Relaxed point defects in CdZn3S4 (P-43m)

Each is one defect in a periodic cell, named by the atoms that it adds and removes. Nearby atoms may have rearranged, and its site needn't be the most stable one. Unless it was free, the lattice is the bulk crystal's, which may come from another functional.

One interstitial Zn atom (Cd12S48Zn37, charge +2), relaxed in r2SCAN+rVV10:
97
Lattice="5.4885 10.9769 5.4885 5.4885 5.4885 -10.9769 -5.4885 10.9769 -5.4885" pbc="T T T"
S 4.034 12.413 -12.429
S 1.414 14.987 -12.385
S 4.076 17.873 -12.386
S 4.073 23.43 -12.39
Cd 5.471 10.986 -10.992
Zn 2.744 13.684 -10.968
Cd -0.023 16.448 -10.966
Cd 5.502 21.964 -10.961
Zn 2.745 19.204 -10.783
S 4.015 9.553 -9.566
S 6.904 12.443 -9.559
S 1.439 12.404 -9.537
S -1.451 15.006 -9.533
S 4.021 15.004 -9.527
S 1.411 17.867 -9.5
S 4.075 20.529 -9.496
S 6.938 23.399 -9.524
Zn 0.003 13.712 -8.264
Zn 5.304 8.22 -8.243
Zn 2.714 10.967 -8.233
Zn 8.237 11.154 -8.226
Zn 5.478 13.728 -8.221
Zn 2.747 16.444 -8.213
Zn 8.234 16.455 -8.229
Zn 5.496 19.196 -8.2
Zn 2.737 21.944 -8.196
Zn 8.227 21.938 -8.235
Zn 5.475 24.665 -8.223
S -1.42 12.387 -6.964
S 4.039 12.405 -6.958
S 4.01 6.899 -6.906
S 1.442 9.517 -6.938
S 6.908 9.548 -6.906
S 1.444 14.981 -6.937
S 6.926 15.017 -6.933
S 4.04 17.892 -6.934
S 1.438 20.488 -6.924
S 6.928 20.51 -6.927
S 4.035 23.388 -6.919
Zn -2.752 13.712 -5.668
Cd 0.099 16.55 -5.582
Zn 2.709 8.223 -5.482
Cd 0.01 10.959 -5.51
Zn 2.765 13.712 -5.498
Zn 8.212 13.736 -5.474
Cd 5.486 16.46 -5.485
Zn 2.75 19.195 -5.489
Zn 8.199 19.2 -5.492
Cd 5.478 21.944 -5.49
Cd 5.394 11.061 -5.389
S -1.41 9.498 -4.073
S -4.072 12.383 -4.071
S 1.474 12.378 -4.074
S -1.417 15.037 -4.065
S 4.052 14.999 -4.05
S 4.047 20.491 -4.054
S 1.437 6.915 -4.046
S 4.038 9.493 -4.044
S 6.952 12.41 -4.033
S 9.525 15.01 -4.018
S 1.453 17.898 -4.022
S 6.93 17.897 -4.043
Zn 2.742 5.478 -2.772
Zn 2.778 16.453 -2.75
Zn 0.013 19.224 -2.761
Zn 5.488 19.2 -2.754
Zn 2.749 21.937 -2.778
Zn 0.005 8.196 -2.741
Zn 5.477 8.225 -2.721
Zn -2.743 10.787 -2.741
Zn 2.762 10.955 -2.739
Zn -2.74 13.702 -2.739
Zn 0.19 13.713 -2.736
Zn 5.485 13.706 -2.735
Zn 8.197 16.448 -2.738
S 1.41 4.064 -1.47
S 1.448 9.515 -1.465
S 4.055 17.898 -1.452
S 4.017 6.917 -1.447
S 4.04 12.403 -1.445
S 1.48 15.041 -1.41
S 6.92 15.002 -1.44
S 1.47 20.498 -1.449
Zn 2.754 8.239 -0.007
Cd 5.49 10.97 0
Zn 2.777 13.71 0.012
Zn 8.22 13.711 0.003
Cd 5.486 16.456 -0.008
Zn 2.753 19.175 -0.01
Cd 0.106 10.869 0.107
S 4.042 9.529 1.441
S 6.931 12.408 1.444
S 4.049 15.023 1.442
S 1.454 12.429 1.455
Zn 5.483 13.712 2.714
S 4.035 12.436 4.037
Cd 5.381 10.867 5.382

One Cd vacancy (Cd11S48Zn36, charge -2), relaxed in r2SCAN+rVV10:
95
Lattice="5.4885 10.9769 5.4885 5.4885 5.4885 -10.9769 -5.4885 10.9769 -5.4885" pbc="T T T"
S 1.441 15.022 -12.442
Zn 2.73 13.73 -10.999
Cd 0 16.471 -11.014
Zn 2.755 19.21 -10.998
S 4.047 9.521 -9.531
S 1.443 12.42 -9.535
S -1.439 15.024 -9.547
S 4.052 15.016 -9.534
S 1.451 17.904 -9.542
S 4.053 20.504 -9.535
Zn 5.547 8.139 -8.334
Zn 5.431 24.789 -8.328
Zn 2.752 10.96 -8.243
Zn -0.023 13.705 -8.226
Zn 5.524 13.737 -8.215
Zn 2.745 16.456 -8.229
Zn 0.004 19.201 -8.234
Zn 5.517 19.212 -8.229
Zn 2.748 21.954 -8.231
S 4.047 6.934 -6.956
S 6.923 9.506 -6.953
S 4.059 23.41 -6.954
S 1.431 9.536 -6.929
S -1.467 12.423 -6.931
S 4.052 12.42 -6.937
S 1.433 15.019 -6.923
S 6.958 15.026 -6.918
S 4.051 17.907 -6.932
S 1.444 20.504 -6.925
S 6.954 20.493 -6.911
Zn 2.751 8.216 -5.511
Cd -0.036 10.982 -5.489
Cd 5.519 10.98 -5.502
Zn 2.745 13.712 -5.486
Cd -0.013 16.468 -5.46
Cd 5.521 16.474 -5.481
Zn 8.332 19.119 -5.54
Zn 2.747 19.199 -5.467
Cd 5.478 21.947 -5.495
Zn -2.845 13.629 -5.431
Zn 8.337 13.81 -5.427
S -4.193 12.274 -4.194
S 9.679 15.165 -4.186
S 4.055 9.531 -4.058
S 6.959 12.43 -4.058
S -1.463 14.994 -4.055
S 1.442 6.931 -4.046
S -1.465 9.534 -4.048
S 1.436 12.416 -4.04
S 4.053 15.016 -4.046
S 1.432 17.918 -4.021
S 6.953 17.912 -4.038
S 4.029 20.517 -4.027
Zn -0.022 8.243 -2.76
Zn -2.845 11.034 -2.845
Zn 8.327 16.404 -2.836
Zn 5.482 19.191 -2.755
Zn 2.735 5.472 -2.737
Zn 2.748 10.968 -2.745
Zn -0.019 13.722 -2.734
Zn 5.511 13.711 -2.743
Zn -2.723 16.452 -2.724
Zn 2.747 16.465 -2.742
Zn 2.654 21.892 -2.651
Zn 0.063 19.299 -2.646
S -1.462 12.395 -1.464
S 6.952 15.029 -1.461
S 1.447 4.033 -1.443
S -1.444 6.922 -1.445
S 4.042 6.933 -1.438
S 1.445 9.526 -1.438
S 4.046 12.419 -1.44
S 1.446 15.014 -1.437
S -1.441 17.919 -1.444
S 4.023 17.921 -1.431
S 1.303 20.653 -1.301
Zn 2.648 19.3 -0.058
Cd 0.002 5.466 0.001
Zn 2.763 8.248 0.034
Cd 0.005 10.996 0.004
Cd 5.499 10.986 0.029
Zn 2.751 13.724 0.028
Zn 8.223 13.702 -0.007
Cd 0.004 16.493 0.001
Cd 5.484 16.459 -0.012
S 1.446 17.921 1.446
S 1.451 6.918 1.45
S 4.06 9.539 1.466
S 1.471 12.398 1.47
S 6.94 12.423 1.463
S 4.068 15.007 1.464
Zn 2.729 16.456 2.729
Zn 5.438 13.631 2.842
Zn 2.855 11.035 2.853
S 4.199 12.283 4.197

One Zn vacancy (Cd12S48Zn35, charge -2), relaxed in r2SCAN+rVV10:
95
Lattice="5.4885 10.9769 5.4885 5.4885 5.4885 -10.9769 -5.4885 10.9769 -5.4885" pbc="T T T"
Cd 0.054 16.561 -16.361
S 1.452 17.975 -14.952
Zn 2.749 10.973 -13.701
Zn -0.002 13.764 -13.719
Zn 2.727 21.901 -13.661
S 4.059 12.4 -12.397
S 1.447 15.046 -12.416
Cd -0.06 16.565 -11.074
Cd 0.005 10.987 -10.986
Zn 2.731 13.725 -10.996
Zn 2.716 19.273 -11.039
Cd 5.482 21.964 -10.968
Zn 2.778 8.296 -10.912
Cd 5.433 10.894 -10.882
S -1.43 15.046 -9.56
S 1.451 17.911 -9.561
S 4.056 9.469 -9.46
S 1.433 12.437 -9.541
S 4.055 15.009 -9.537
S 4.055 20.504 -9.528
S 6.933 23.4 -9.518
Zn 2.757 10.922 -8.306
Zn -0.008 13.74 -8.259
Zn 2.731 16.466 -8.266
Zn 2.741 21.957 -8.255
Zn 2.763 5.529 -8.175
Zn 0.01 8.227 -8.236
Zn -2.739 10.971 -8.217
Zn 5.493 13.683 -8.236
Zn 8.262 16.468 -8.202
Zn 5.491 19.206 -8.236
S 4.03 6.993 -7.003
S 6.93 9.473 -7.003
S -1.432 12.433 -6.952
S 1.412 9.544 -6.928
S 4.033 12.398 -6.942
S 1.448 15.026 -6.939
S 6.932 15.009 -6.937
S 4.039 17.897 -6.945
S 9.535 17.913 -6.905
S 1.438 20.51 -6.941
S 6.922 20.501 -6.935
S 4.037 23.404 -6.941
Cd 5.537 10.889 -5.589
Zn 2.741 2.754 -5.485
Cd 0.008 5.491 -5.483
Zn -2.748 8.239 -5.48
Zn 2.751 8.167 -5.549
Cd -0.02 10.982 -5.487
Zn 2.751 13.699 -5.509
Zn 8.24 13.715 -5.477
Cd 0.007 16.473 -5.493
Cd 5.49 16.459 -5.496
Zn 2.749 19.208 -5.502
Zn -2.765 13.66 -5.435
S 4.036 9.529 -4.079
S 6.907 12.399 -4.067
S -1.414 15.031 -4.055
S 4.039 15.01 -4.054
S 6.91 17.895 -4.055
S 4.042 20.51 -4.055
S 1.436 6.926 -4.026
S -1.431 9.517 -4.034
S 1.446 12.416 -4.045
S 9.521 15.036 -4.049
S 1.454 17.915 -4.042
Zn 5.487 8.235 -2.789
Zn -2.769 11.023 -2.803
Zn 2.753 10.953 -2.767
Zn 5.491 13.705 -2.756
Zn 0.013 2.754 -2.697
Zn 2.738 5.472 -2.74
Zn -0.008 8.212 -2.73
Zn -0.013 13.714 -2.744
Zn 2.745 16.453 -2.743
Zn 0.023 19.23 -2.718
S 4.055 6.936 -1.455
S 1.457 4.053 -1.413
S 1.452 9.523 -1.439
S -1.422 12.408 -1.434
S 4.037 12.409 -1.448
S 1.444 15.018 -1.431
S 6.908 15.003 -1.446
S -1.426 17.924 -1.447
S 4.036 17.903 -1.443
S 1.435 20.535 -1.413
Zn 2.743 8.213 0.009
Cd 0.007 10.972 0
Cd 5.495 10.984 0.001
Zn 2.747 13.713 0.009
S 1.461 6.91 1.443
S 4.057 9.532 1.445
S 1.456 12.405 1.455
S 6.932 12.422 1.455
S 4.051 15.015 1.452
